Relaxed surfaces of ZrTi2 (P6/mmm)

Miller indices refer to the conventional cell with roughly a = 4.7 Å, c = 3.0 Å. A slab's termination, or an adsorbate's site, needn't be the most stable one. Unless it was free, the lattice is the bulk crystal's, which may come from another functional.

A (11-22) slab (18 Ti and 9 Zr atoms), relaxed in r2SCAN:
27
Lattice="5.6303 0 0 0 8.2778 0 0 0 25.1061" pbc="T T F"
Zr 3.593 4.141 7.573
Ti 0.837 2.791 7.677
Ti 0.836 5.486 7.677
Zr 1.517 -0.001 8.737
Ti 4.358 1.455 8.858
Ti 4.358 6.822 8.859
Ti 2.341 2.77 10.024
Zr 5.113 4.138 10.05
Ti 2.34 5.508 10.024
Zr 3.128 0 11.27
Ti 0.343 1.354 11.275
Ti 0.343 6.923 11.276
Ti 3.934 2.741 12.553
Zr 1.119 4.138 12.553
Ti 3.934 5.537 12.553
Zr 4.74 0 13.836
Ti 1.894 1.354 13.831
Ti 1.894 6.923 13.83
Ti 5.527 2.77 15.082
Zr 2.754 4.138 15.056
Ti 5.528 5.508 15.082
Ti 3.509 1.455 16.248
Ti 3.509 6.822 16.247
Zr 0.72 -0.001 16.369
Ti 1.4 2.791 17.429
Ti 1.401 5.486 17.43
Zr 4.275 4.141 17.533

A (21-30) slab (14 Ti and 7 Zr atoms, net moment 2.1 μB), relaxed in r2SCAN with the first 7 atoms held:
21
Lattice="2.9764 0 0 0 12.6446 0 0 0 25.4291" pbc="T T F"
Ti 1.488 7.225 11.15
Zr 0 4.516 11.672
Ti 1.488 1.806 12.193
Ti 1.488 11.741 12.715
Zr 0 9.032 13.236
Ti 1.488 6.322 13.757
Ti 1.488 3.613 14.279
Ti 1.488 0.959 7.693
Ti 1.488 10.871 8.111
Zr 0 8.119 8.698
Ti 1.488 5.422 9.15
Ti 1.488 2.76 9.66
Zr 0 0.057 10.075
Ti 1.488 9.914 10.595
Zr 0 0.937 14.841
Ti 1.488 10.813 15.337
Ti 1.488 8.106 15.748
Zr 0 5.384 16.262
Ti 1.488 2.689 16.807
Ti 1.488 12.536 17.314
Zr 0 9.814 17.648
